Relaxed surfaces of SnAl7Cu24 (Fm-3m)

Miller indices refer to the conventional cell with roughly a = 11.6 Å. A slab's termination, or an adsorbate's site, needn't be the most stable one. Unless it was free, the lattice is the bulk crystal's, which may come from another functional.

A (110) slab (21 Al, 72 Cu and 3 Sn atoms), relaxed in PBEsol with the first 32 atoms held:
96
Lattice="8.2107 0 0 0 11.6116 0 0 0 24.6065" pbc="T T F"
Cu 4.105 4.31 11.245
Cu 4.105 7.302 11.245
Cu 2.07 0 11.325
Cu 6.141 0 11.325
Cu 4.105 1.455 11.303
Al 2.053 2.903 11.309
Al 6.158 2.903 11.309
Cu 0 4.351 11.314
Cu 2.036 5.806 11.292
Cu 6.175 5.806 11.292
Cu 0 7.261 11.314
Al 2.053 8.709 11.309
Al 6.158 8.709 11.309
Cu 4.105 10.156 11.303
Cu 0 1.496 11.372
Cu 0 10.115 11.372
Al 0 0 13.361
Al 4.105 0 13.361
Cu 2.047 1.455 13.361
Cu 6.163 1.455 13.361
Cu 0 2.903 13.361
Cu 4.105 2.879 13.361
Cu 1.989 4.31 13.361
Cu 6.221 4.31 13.361
Al 0 5.806 13.361
Sn 4.105 5.806 13.361
Cu 1.989 7.302 13.361
Cu 6.221 7.302 13.361
Cu 0 8.709 13.361
Cu 4.105 8.733 13.361
Cu 2.047 10.156 13.361
Cu 6.163 10.156 13.361
Al 2.095 2.956 7.118
Al 6.116 2.956 7.118
Al 2.095 8.656 7.118
Al 6.116 8.656 7.118
Cu 0 1.649 7.157
Cu 4.105 4.403 7.209
Cu 4.105 7.208 7.209
Cu 0 9.962 7.157
Cu 2.06 0 7.297
Cu 6.151 0 7.297
Cu 4.105 1.478 7.261
Cu 0 4.305 7.268
Cu 2.028 5.806 7.316
Cu 6.183 5.806 7.316
Cu 0 7.307 7.268
Cu 4.105 10.133 7.261
Sn 0 0 9.176
Al 4.105 0 9.245
Al 0 5.806 9.232
Al 4.105 5.806 9.229
Cu 2.118 1.547 9.254
Cu 6.093 1.547 9.254
Cu 0 2.917 9.338
Cu 4.105 2.946 9.261
Cu 2.046 4.32 9.282
Cu 6.165 4.32 9.282
Cu 2.046 7.292 9.282
Cu 6.165 7.292 9.282
Cu 0 8.695 9.338
Cu 4.105 8.666 9.261
Cu 2.118 10.065 9.254
Cu 6.093 10.065 9.254
Cu 2.098 0 15.348
Cu 6.113 0 15.348
Cu 2.06 5.806 15.349
Cu 6.151 5.806 15.349
Cu 0 1.338 15.448
Cu 4.105 1.462 15.393
Al 2.012 2.892 15.423
Al 6.198 2.892 15.423
Cu 0 4.419 15.382
Cu 0 7.193 15.382
Al 2.012 8.72 15.423
Al 6.198 8.72 15.423
Cu 4.105 10.15 15.393
Cu 0 10.274 15.448
Cu 4.105 4.316 15.486
Cu 4.105 7.296 15.486
Cu 0 2.953 17.33
Cu 0 8.659 17.33
Cu 2.074 1.455 17.398
Cu 6.137 1.455 17.398
Cu 4.105 2.88 17.417
Cu 2.066 4.394 17.39
Cu 6.145 4.394 17.39
Cu 2.066 7.217 17.39
Cu 6.145 7.217 17.39
Cu 4.105 8.731 17.417
Cu 2.074 10.157 17.398
Cu 6.137 10.157 17.398
Al 4.105 0 17.463
Al 0 5.806 17.531
Al 4.105 5.806 17.557
Sn 0 0 17.958

A (111) slab (14 Al, 48 Cu and 2 Sn atoms), relaxed in PBEsol with the first 24 atoms held:
64
Lattice="8.2107 0 0 -4.1053 7.1106 0 0 0 27.688" pbc="T T F"
Cu 2.116 1.222 12.116
Cu 6.095 1.222 12.116
Cu 0 4.74 12.149
Cu 4.105 4.667 12.116
Sn 0 0 12.98
Al 4.105 0 12.98
Al -2.053 3.555 12.98
Al 2.053 3.555 12.98
Cu 0 2.443 13.844
Cu 4.105 2.37 13.812
Cu -1.989 5.889 13.844
Cu 1.989 5.889 13.844
Cu 2.07 1.195 14.67
Cu 6.141 1.195 14.67
Cu 0 4.74 14.656
Cu 4.105 4.721 14.67
Cu -2.047 3.558 15.492
Cu 2.047 3.558 15.492
Cu 0 7.105 15.492
Cu 0 0 15.572
Al 0 2.37 16.332
Al 4.105 2.37 16.332
Al -2.053 5.926 16.332
Al 2.053 5.926 16.332
Cu 1.906 1.265 7.417
Cu 3.963 4.827 7.417
Cu 7.985 0.13 7.947
Cu 1.862 3.666 8.053
Cu 3.994 0.049 8.174
Cu 6.06 3.627 8.174
Cu 3.914 2.481 8.504
Cu -2.286 6.06 8.584
Cu -0.037 2.384 8.888
Cu 2.022 5.951 8.888
Al 5.994 1.28 9.313
Al -0.149 4.827 9.318
Al 2.088 1.198 9.732
Al 4.111 4.703 9.732
Cu 8.089 0.07 10.35
Cu 1.934 3.624 10.493
Cu -1.971 3.517 10.567
Cu 0.074 7.059 10.567
Cu 4.08 2.385 11.144
Cu -2.079 5.941 11.183
Cu 0.024 2.361 11.374
Cu 2.073 5.909 11.374
Cu 6.122 1.206 17.066
Cu 2.079 1.152 17.175
Cu 4.147 4.734 17.175
Cu -0.025 4.755 17.216
Cu 2.053 3.555 17.835
Cu 8.154 0.033 17.88
Cu 4.151 0.008 18.104
Cu 6.174 3.512 18.104
Cu -2.134 5.972 18.821
Cu 0.107 2.331 18.947
Cu 4.063 2.395 18.875
Cu 2.14 5.853 18.947
Al 6.133 1.2 19.509
Al 2.181 1.108 19.704
Al 4.236 4.668 19.704
Sn -0.131 4.816 19.957
Cu 2.126 3.513 20.206
Cu -4.095 7.105 20.205

A (331) slab (28 Al, 96 Cu and 4 Sn atoms), relaxed in PBEsol with the first 48 atoms held:
128
Lattice="8.2107 0 0 4.1053 17.8947 0 0 0 24.6593" pbc="T T F"
Sn 4.105 6.593 10.475
Al 8.211 6.593 10.475
Al 6.158 15.54 10.475
Al 10.263 15.54 10.475
Cu 8.211 14.156 10.737
Cu 1.989 5.137 10.819
Cu 6.221 5.137 10.819
Cu 4.105 14.132 10.813
Cu 4.105 3.744 11.147
Cu 8.211 3.767 11.141
Cu 6.141 12.711 11.125
Cu 10.28 12.711 11.125
Cu 8.211 11.244 11.423
Cu 2.047 2.358 11.473
Cu 6.163 2.358 11.473
Cu 4.105 11.299 11.48
Al 4.105 0.942 11.807
Al 8.211 0.942 11.807
Al 6.158 9.889 11.807
Al 10.263 9.889 11.807
Cu 8.211 8.479 12.134
Cu 6.153 17.42 12.141
Cu 10.269 17.42 12.141
Cu 4.105 8.534 12.192
Cu 2.036 7.068 12.49
Cu 6.175 7.068 12.49
Cu 4.105 16.011 12.473
Cu 8.211 16.034 12.468
Cu 8.211 5.646 12.802
Cu 6.095 14.642 12.796
Cu 10.327 14.642 12.796
Cu 4.105 5.622 12.878
Al 2.053 4.238 13.139
Al 6.158 4.238 13.139
Al 4.105 13.186 13.139
Sn 8.211 13.186 13.139
Cu 8.211 2.854 13.4
Cu 4.105 2.83 13.477
Cu 6.095 11.729 13.482
Cu 10.327 11.729 13.482
Cu 2.07 1.409 13.789
Cu 6.141 1.409 13.789
Cu 8.211 10.337 13.811
Cu 4.105 10.36 13.805
Cu 2.058 8.951 14.137
Cu 6.153 8.951 14.137
Cu 4.105 17.837 14.087
Cu 8.211 17.892 14.144
Sn 4.122 17.692 7.28
Cu 4.123 2.643 7.426
Cu 8.226 2.719 7.449
Cu 6.178 11.613 7.431
Cu 10.281 11.614 7.43
Cu 2.079 1.28 7.641
Cu 6.165 1.279 7.639
Cu 4.124 10.208 7.634
Cu 8.231 10.213 7.564
Al 2.061 8.869 7.75
Al 6.187 8.872 7.748
Al 8.226 17.814 7.825
Cu 4.125 7.583 8.058
Cu 8.227 7.565 8.193
Cu 6.188 16.471 8.213
Cu 10.263 16.472 8.212
Cu 2.053 6.196 8.523
Cu 6.187 6.195 8.525
Cu 8.225 15.14 8.506
Cu 4.118 15.078 8.55
Cu 4.119 4.767 8.664
Cu 8.224 4.808 8.804
Cu 6.19 13.743 8.801
Cu 10.257 13.739 8.807
Al 8.219 12.308 8.939
Al 4.117 12.351 8.939
Al 2.058 3.389 8.952
Al 6.175 3.387 8.953
Cu 8.211 1.775 9.563
Cu 4.104 1.85 9.595
Cu 6.135 10.784 9.588
Cu 10.282 10.786 9.588
Cu 2.079 0.447 9.919
Cu 6.13 0.448 9.919
Cu 4.102 9.394 9.916
Cu 8.208 9.429 9.866
Cu 4.105 17.02 10.088
Cu 1.981 8.079 10.161
Cu 6.224 8.08 10.159
Cu 8.21 16.96 10.19
Al 4.101 7.529 14.479
Al 8.207 7.532 14.459
Al 6.157 16.477 14.451
Al 10.26 16.475 14.451
Cu 2.047 6.101 14.743
Cu 6.151 6.099 14.747
Cu 4.103 15.051 14.733
Cu 8.207 15.107 14.826
Cu 4.092 4.72 15.038
Cu 8.203 4.721 14.984
Cu 6.131 13.646 14.993
Cu 10.279 13.648 14.992
Cu 2.066 3.337 15.662
Cu 6.102 3.342 15.666
Cu 4.083 12.184 15.688
Cu 8.183 12.134 15.831
Al 4.082 1.848 15.857
Al 6.119 10.749 15.889
Al 10.246 10.751 15.884
Cu 2.088 0.361 16.101
Cu 6.067 0.357 16.102
Sn 8.184 1.804 16.102
Cu 4.076 9.36 16.109
Cu 8.182 9.37 16.102
Cu 2.017 7.987 16.379
Cu 6.134 7.989 16.381
Cu 4.076 16.879 16.381
Cu 8.18 16.915 16.431
Cu 8.18 6.647 16.734
Cu 6.139 15.548 16.722
Cu 10.221 15.549 16.723
Cu 4.075 6.693 16.774
Al 4.073 14.31 17.133
Cu 4.076 4.011 17.242
Al 2.047 5.435 17.162
Al 6.102 5.437 17.169
Cu 6.118 12.926 17.21
Cu 10.237 12.926 17.21
Al 8.179 14.295 17.201
Cu 8.178 4.145 17.268

A (100) slab (14 Al, 48 Cu and 2 Sn atoms), relaxed in PBEsol with the first 32 atoms held:
64
Lattice="8.2107 0 0 0 8.2107 0 0 0 24.4364" pbc="T T F"
Cu 4.105 0 10.043
Al 2.053 2.053 10.043
Al 6.158 2.053 10.043
Cu 0 4.105 10.043
Cu 4.105 4.105 10.019
Al 2.053 6.158 10.043
Al 6.158 6.158 10.043
Cu 0 0 10.067
Cu 4.105 1.989 11.45
Cu 1.989 4.105 11.45
Cu 6.221 4.105 11.45
Cu 4.105 6.221 11.45
Cu 2.058 0 11.491
Cu 6.153 0 11.491
Cu 0 2.058 11.491
Cu 0 6.153 11.491
Al 0 0 12.946
Al 4.105 0 12.946
Cu 2.036 2.036 12.946
Cu 6.175 2.036 12.946
Al 0 4.105 12.946
Sn 4.105 4.105 12.946
Cu 2.036 6.175 12.946
Cu 6.175 6.175 12.946
Cu 2.058 0 14.401
Cu 6.153 0 14.401
Cu 4.105 1.989 14.442
Cu 0 2.058 14.401
Cu 1.989 4.105 14.442
Cu 6.221 4.105 14.442
Cu 0 6.153 14.401
Cu 4.105 6.221 14.442
Sn 0 0 6.731
Al 4.105 4.105 7.245
Al 4.105 0 7.28
Cu 2.086 2.086 7.266
Cu 6.124 2.086 7.266
Al 0 4.105 7.28
Cu 2.086 6.124 7.266
Cu 6.124 6.124 7.266
Cu 1.99 0 8.588
Cu 6.22 0 8.588
Cu 0 1.99 8.588
Cu 4.105 2.051 8.608
Cu 2.051 4.105 8.608
Cu 6.16 4.105 8.608
Cu 0 6.22 8.588
Cu 4.105 6.16 8.608
Cu 0 0 15.832
Cu 4.105 0 15.927
Al 2.043 2.043 15.89
Al 6.167 2.043 15.89
Cu 0 4.105 15.927
Cu 4.105 4.105 15.86
Al 2.043 6.167 15.89
Al 6.167 6.167 15.89
Cu 2.012 0 17.235
Cu 6.199 0 17.235
Cu 0 2.012 17.235
Cu 4.105 2.084 17.223
Cu 2.084 4.105 17.223
Cu 6.126 4.105 17.223
Cu 4.105 6.126 17.223
Cu 0 6.199 17.235
